Relaxed structures from a DFT study of the aqueous cleavage of the Si-H bond of Si(SiH3)2F-H (a cluster model of silicon) by water; 3 further explicit waters

They can include metastable forms and fragments. Learned potentials proposed many of the starting structures.

The reactants' complex (1 F, 15 H, 4 O and 3 Si atoms, singlet), relaxed in B3LYP-D4 in a continuum of water:
23
pbc="F F F"
F 2.422 2.224 -0.979
Si 1.039 1.327 -0.724
Si -0.477 2.837 0.249
Si 0.427 0.524 -2.847
H 1.52 0.272 0.198
O 0.839 -2.588 2.192
O -1.039 -0.213 -0.152
O -0.106 -2.729 -0.376
O -0.816 -0.43 2.601
H -0.635 2.577 1.705
H -1.81 2.73 -0.397
H 0.012 4.233 0.08
H 0.565 -0.954 -2.921
H -0.983 0.884 -3.151
H 1.294 1.122 -3.9
H 0.299 -2.776 0.527
H 0.555 -3.315 2.767
H -0.761 -1.155 -0.316
H -0.976 -0.266 1.641
H -1.907 -0.11 -0.571
H 0.64 -2.747 -0.994
H -0.373 0.372 2.919
H 0.272 -1.818 2.448

The products' complex (1 F, 15 H, 4 O and 3 Si atoms, singlet), relaxed in B3LYP-D4 in a continuum of water:
23
pbc="F F F"
F 0.316 1.474 -2.951
Si 0.689 0.844 -1.478
Si 1.773 2.553 -0.279
Si 1.927 -1.117 -1.91
H 1.096 -0.954 2.084
O -1.569 1.156 1.846
O -1.842 -1.847 -0.574
O -2.584 -1.406 2.013
O -0.722 0.515 -0.71
H 2.191 2.031 1.048
H 2.977 3.016 -1.017
H 0.851 3.703 -0.081
H 2.457 -1.667 -0.637
H 3.065 -0.808 -2.814
H 1.058 -2.138 -2.554
H -2.108 -1.811 0.382
H -2.241 -0.479 2.057
H -1.254 1.053 0.919
H -1.195 -2.566 -0.636
H 0.572 -1.087 1.549
H -2.074 -1.896 2.676
H -2.256 1.839 1.804
H -1.13 -0.408 -0.734

An intermediate (1 F, 15 H, 4 O and 3 Si atoms, singlet), relaxed in B3LYP-D4 in a continuum of water:
23
pbc="F F F"
F 2.613 1.854 -0.606
Si 1.036 1.038 -0.471
Si -0.021 2.967 0.371
Si 0.942 0.569 -2.777
H 1.628 0.044 0.466
O -0.558 -2.861 2.002
O -0.587 0.057 -0.221
O -0.33 -2.553 -0.458
O -1.182 -0.468 2.29
H -0.219 2.865 1.848
H -1.384 3.131 -0.216
H 0.716 4.24 0.125
H 1.259 -0.866 -3.043
H -0.433 0.792 -3.313
H 1.873 1.375 -3.618
H -0.433 -2.839 0.945
H -0.835 -1.859 2.234
H -0.419 -1.548 -0.461
H -0.58 0.033 2.861
H -1.354 0.394 -0.709
H 0.556 -2.745 -0.803
H -0.978 -0.177 1.345
H -1.31 -3.443 2.21
